Relaxed structures: Pm-3m TmIn3(100) on Fm-3m GeTe(100)

4 cells of TmIn3(100) on 5 of GeTe(100), with [001] along [01-3]; the film is strained by +3.2% and +3.2% in the plane and −2.8% along its normal. The learned potential PET-MAD placed the film on the substrate, for up to three pairs of terminations. DFT then relaxed up to 6 Å on each side of the interface, with the rest of the substrate held and the rest of the film rigid, and the same atoms of each slab alone.

The interface (40 Ge, 36 In, 40 Te and 12 Tm atoms), relaxed in r2SCAN+rVV10:
128
Lattice="4.2036 8.4071 0 -8.4071 4.2036 0 0 0 48" pbc="T T F"
Te -4.203 4.084 6.576
Te 0.001 4.084 6.576
Te -4.203 8.287 6.576
Te 0.001 8.288 6.576
Te -4.203 12.491 6.576
Ge -2.101 2.268 6.748
Ge -6.304 6.472 6.748
Ge -2.101 6.472 6.748
Ge 2.103 6.472 6.748
Ge -2.101 10.676 6.748
Ge -0.004 0.092 9.41
Ge -4.208 4.295 9.41
Ge -0.004 4.295 9.41
Ge -4.208 8.499 9.41
Ge -0.004 8.499 9.41
Te -2.101 2.001 9.53
Te -6.305 6.205 9.53
Te -2.101 6.205 9.53
Te 2.102 6.205 9.53
Te -2.101 10.408 9.53
Te 0 0 12.552
Ge -2.102 2.102 12.552
Te -4.204 4.204 12.552
Te 0 4.204 12.552
Ge -6.305 6.305 12.552
Ge -2.102 6.305 12.552
Ge 2.102 6.305 12.552
Te -4.204 8.407 12.552
Te 0 8.407 12.552
Ge -2.102 10.509 12.552
Ge 0 0 15.525
Te -2.102 2.102 15.525
Ge -4.204 4.204 15.525
Ge 0 4.204 15.525
Te -6.305 6.305 15.525
Te -2.102 6.305 15.525
Te 2.102 6.305 15.525
Ge -4.204 8.407 15.525
Ge 0 8.407 15.525
Te -2.102 10.509 15.525
Te 0 0 18.497
Ge -2.102 2.102 18.497
Te -4.204 4.204 18.497
Te 0 4.204 18.497
Ge -6.305 6.305 18.497
Ge -2.102 6.305 18.497
Ge 2.102 6.305 18.497
Te -4.204 8.407 18.497
Te 0 8.407 18.497
Ge -2.102 10.509 18.497
Ge 0 0 21.469
Te -2.102 2.102 21.469
Ge -4.204 4.204 21.469
Ge 0 4.204 21.469
Te -6.305 6.305 21.469
Te -2.102 6.305 21.469
Te 2.102 6.305 21.469
Ge -4.204 8.407 21.469
Ge 0 8.407 21.469
Te -2.102 10.509 21.469
Ge -2.086 6.296 24.315
Ge -2.116 2.112 24.392
Te -4.198 4.233 24.412
Te -0.026 4.218 24.43
Ge 2.097 6.258 24.411
Ge -6.245 6.369 24.363
Te -4.186 8.438 24.396
Te 0.001 8.402 24.402
Ge -1.991 10.485 24.371
Te -8.394 4.209 24.606
Ge -7.974 4.269 27.419
Te -2.14 6.295 27.406
Te -6.267 6.459 27.352
Te -2.051 10.49 27.396
Te -2.163 1.977 27.626
Te 2.168 6.337 27.677
Ge 0.057 8.294 27.695
Ge -4.099 8.508 27.694
Ge -0.323 4.2 27.779
Ge -4.268 4.484 27.849
Tm 3.357 8.443 30.034
Tm -0.345 10.658 30.018
Tm 1.655 4.299 30.054
In -5.82 5.275 30.215
In -1.477 3.357 30.316
Tm -2.65 6.332 30.344
In -3.602 9.526 30.284
In 0.357 7.423 30.358
In 0.499 2.139 32.269
In 2.595 6.358 32.325
In -2.667 11.634 32.257
In -3.72 4.241 32.425
In -0.492 5.347 32.447
In -4.802 7.412 32.371
In -1.615 8.553 32.392
In 1.542 9.558 32.354
Tm 3.665 8.468 34.522
In -1.594 3.21 34.568
Tm 1.56 4.253 34.567
In -5.822 5.317 34.569
Tm -2.667 6.382 34.56
In 0.512 7.435 34.58
In -3.719 9.543 34.558
Tm -0.57 10.593 34.578
In 0.497 2.173 36.787
In -3.707 4.275 36.787
In -0.554 5.326 36.787
In 2.599 6.377 36.787
In -4.758 7.428 36.787
In -1.605 8.479 36.787
In 1.548 9.53 36.787
In -2.656 11.631 36.787
Tm 1.548 4.273 38.999
Tm -2.655 6.375 38.999
Tm 3.65 8.477 38.999
Tm -0.554 10.578 38.999
In -1.604 3.223 39.111
In -5.807 5.325 39.111
In 0.498 7.426 39.111
In -3.706 9.528 39.111
In 0.5 2.17 41.388
In -3.703 4.272 41.388
In -0.555 5.324 41.391
In 2.602 6.374 41.388
In -4.758 7.426 41.391
In -1.602 8.476 41.388
In 1.547 9.528 41.391
In -2.657 11.629 41.391

The strained slab of Pm-3m TmIn3(100) alone (36 In and 12 Tm atoms), relaxed in r2SCAN+rVV10:
48
Lattice="4.2036 8.4071 0 -8.4071 4.2036 0 0 0 25.6" pbc="T T F"
In -1.597 3.24 7.24
In -5.8 5.341 7.24
In 0.505 7.443 7.24
In -3.699 9.545 7.24
Tm 1.556 4.29 7.423
Tm -2.648 6.392 7.423
Tm 3.657 8.494 7.423
Tm -0.546 10.596 7.423
In 0.505 2.188 9.485
In -3.699 4.29 9.485
In -0.546 5.341 9.485
In 2.606 6.392 9.485
In -4.75 7.443 9.485
In -1.597 8.494 9.485
In 1.556 9.545 9.485
In -2.648 11.646 9.485
In -1.597 3.238 11.722
Tm 1.556 4.289 11.715
In -5.8 5.34 11.722
Tm -2.647 6.391 11.715
In 0.505 7.442 11.722
Tm 3.658 8.493 11.715
In -3.698 9.543 11.722
Tm -0.546 10.595 11.715
In 0.505 2.187 13.921
In -3.698 4.289 13.921
In -0.546 5.34 13.921
In 2.607 6.391 13.921
In -4.749 7.442 13.921
In -1.597 8.493 13.921
In 1.556 9.544 13.921
In -2.647 11.645 13.921
Tm 1.556 4.287 16.133
Tm -2.647 6.389 16.133
Tm 3.658 8.491 16.133
Tm -0.545 10.593 16.133
In -1.595 3.237 16.244
In -5.799 5.339 16.244
In 0.506 7.441 16.244
In -3.697 9.542 16.244
In 0.508 2.185 18.521
In -3.695 4.286 18.521
In -0.546 5.338 18.525
In 2.61 6.388 18.521
In -4.75 7.44 18.525
In -1.593 8.49 18.521
In 1.555 9.542 18.525
In -2.648 11.643 18.525

The interface (40 Ge, 36 In, 40 Te and 12 Tm atoms), relaxed in r2SCAN+rVV10:
128
Lattice="4.2036 8.4071 0 -8.4071 4.2036 0 0 0 50.4" pbc="T T F"
Te -4.203 4.084 7.67
Te 0.001 4.084 7.67
Te -4.203 8.287 7.67
Te 0.001 8.288 7.67
Te -4.203 12.491 7.67
Ge -2.101 2.268 7.842
Ge -6.304 6.472 7.842
Ge -2.101 6.472 7.842
Ge 2.103 6.472 7.842
Ge -2.101 10.676 7.842
Ge -0.004 0.092 10.505
Ge -4.208 4.295 10.505
Ge -0.004 4.295 10.505
Ge -4.208 8.499 10.505
Ge -0.004 8.499 10.505
Te -2.101 2.001 10.624
Te -6.305 6.205 10.624
Te -2.101 6.205 10.624
Te 2.102 6.205 10.624
Te -2.101 10.408 10.624
Te 0 0 13.647
Ge -2.102 2.102 13.647
Te -4.204 4.204 13.647
Te 0 4.204 13.647
Ge -6.305 6.305 13.647
Ge -2.102 6.305 13.647
Ge 2.102 6.305 13.647
Te -4.204 8.407 13.647
Te 0 8.407 13.647
Ge -2.102 10.509 13.647
Ge 0 0 16.619
Te -2.102 2.102 16.619
Ge -4.204 4.204 16.619
Ge 0 4.204 16.619
Te -6.305 6.305 16.619
Te -2.102 6.305 16.619
Te 2.102 6.305 16.619
Ge -4.204 8.407 16.619
Ge 0 8.407 16.619
Te -2.102 10.509 16.619
Te 0 0 19.592
Ge -2.102 2.102 19.592
Te -4.204 4.204 19.592
Te 0 4.204 19.592
Ge -6.305 6.305 19.592
Ge -2.102 6.305 19.592
Ge 2.102 6.305 19.592
Te -4.204 8.407 19.592
Te 0 8.407 19.592
Ge -2.102 10.509 19.592
Ge 0 0 22.564
Te -2.102 2.102 22.564
Ge -4.204 4.204 22.564
Ge 0 4.204 22.564
Te -6.305 6.305 22.564
Te -2.102 6.305 22.564
Te 2.102 6.305 22.564
Ge -4.204 8.407 22.564
Ge 0 8.407 22.564
Te -2.102 10.509 22.564
Ge -2.12 1.889 25.476
Te -8.39 4.199 25.497
Te -4.197 4.191 25.5
Ge -6.283 6.114 25.457
Ge -2.152 6.144 25.517
Ge 2.111 6.168 25.508
Te -4.204 8.415 25.53
Te -0.001 8.398 25.523
Te 0.003 4.202 25.612
Ge -2.117 10.345 25.578
Ge -0.001 4.019 28.391
Te -2.101 10.451 28.394
Te -2.063 2.068 28.598
Te -6.284 6.305 28.595
Te -2.135 6.263 28.604
Te 2.095 6.317 28.603
Ge -0.076 8.23 28.746
Ge -4.274 3.93 28.761
Ge -4.199 8.252 28.751
Ge -4.161 12.362 28.789
In -1.198 1.92 31.431
In -5.09 3.944 31.443
In -2.119 5.239 31.422
In 1.153 6.148 31.42
In -6.302 7.081 31.435
In -3.329 8.407 31.435
In -0.151 9.132 31.427
In -4.091 11.569 31.459
Tm -0.011 4.049 33.579
In -3.193 2.978 33.688
In -7.339 5.074 33.702
Tm -4.215 6.164 33.722
In -1.093 7.232 33.691
Tm 2.079 8.257 33.722
In -5.243 9.344 33.695
Tm -2.11 10.361 33.72
In -1.032 1.95 35.858
In -5.297 4.072 35.906
In -2.114 5.067 35.858
In 1 6.151 35.859
In -6.319 7.24 35.858
In -3.132 8.242 35.905
In 0.005 9.344 35.906
In -4.233 11.379 35.904
In -3.166 3.003 38.072
Tm -0.013 4.054 38.072
In -7.369 5.105 38.072
Tm -4.217 6.156 38.072
In -1.064 7.207 38.072
Tm 2.089 8.257 38.072
In -5.268 9.308 38.072
Tm -2.115 10.359 38.072
In -1.066 1.957 40.338
In -5.27 4.059 40.338
In -2.12 5.106 40.336
In 1.036 6.16 40.338
In -6.323 7.208 40.336
In -3.168 8.262 40.338
In -0.018 9.31 40.336
In -4.221 11.412 40.336
Tm -0.018 4.058 42.479
Tm -4.221 6.16 42.479
Tm 2.084 8.261 42.479
Tm -2.119 10.363 42.479
In -3.168 3.005 42.672
In -7.372 5.107 42.672
In -1.066 7.209 42.672
In -5.27 9.311 42.672

The strained slab of Pm-3m TmIn3(100) alone (36 In and 12 Tm atoms), relaxed in r2SCAN+rVV10:
48
Lattice="4.2036 8.4071 0 -8.4071 4.2036 0 0 0 25.6" pbc="T T F"
In -1.059 1.935 7.205
In -5.268 4.039 7.206
In -2.112 5.093 7.206
In 1.037 6.141 7.206
In -6.319 7.189 7.206
In -3.161 8.24 7.205
In -0.013 9.291 7.205
In -4.214 11.398 7.205
In -3.165 2.988 9.475
Tm -0.013 4.039 9.524
In -7.369 5.089 9.483
Tm -4.216 6.14 9.524
In -1.063 7.192 9.483
Tm 2.089 8.242 9.524
In -5.267 9.293 9.476
Tm -2.114 10.344 9.524
In -1.064 1.937 11.719
In -5.266 4.038 11.719
In -2.115 5.089 11.719
In 1.039 6.14 11.719
In -6.317 7.192 11.719
In -3.166 8.242 11.719
In -0.012 9.294 11.719
In -4.217 11.394 11.719
In -3.165 2.987 13.925
Tm -0.012 4.038 13.925
In -7.368 5.089 13.925
Tm -4.215 6.14 13.925
In -1.063 7.191 13.925
Tm 2.09 8.242 13.925
In -5.266 9.293 13.925
Tm -2.114 10.344 13.925
In -1.065 1.941 16.191
In -5.269 4.043 16.191
In -2.118 5.091 16.189
In 1.037 6.145 16.191
In -6.322 7.193 16.189
In -3.167 8.247 16.191
In -0.017 9.294 16.189
In -4.22 11.396 16.189
Tm -0.016 4.043 18.332
Tm -4.22 6.144 18.332
Tm 2.085 8.246 18.332
Tm -2.118 10.348 18.332
In -3.167 2.99 18.524
In -7.37 5.092 18.524
In -1.065 7.194 18.524
In -5.269 9.295 18.524
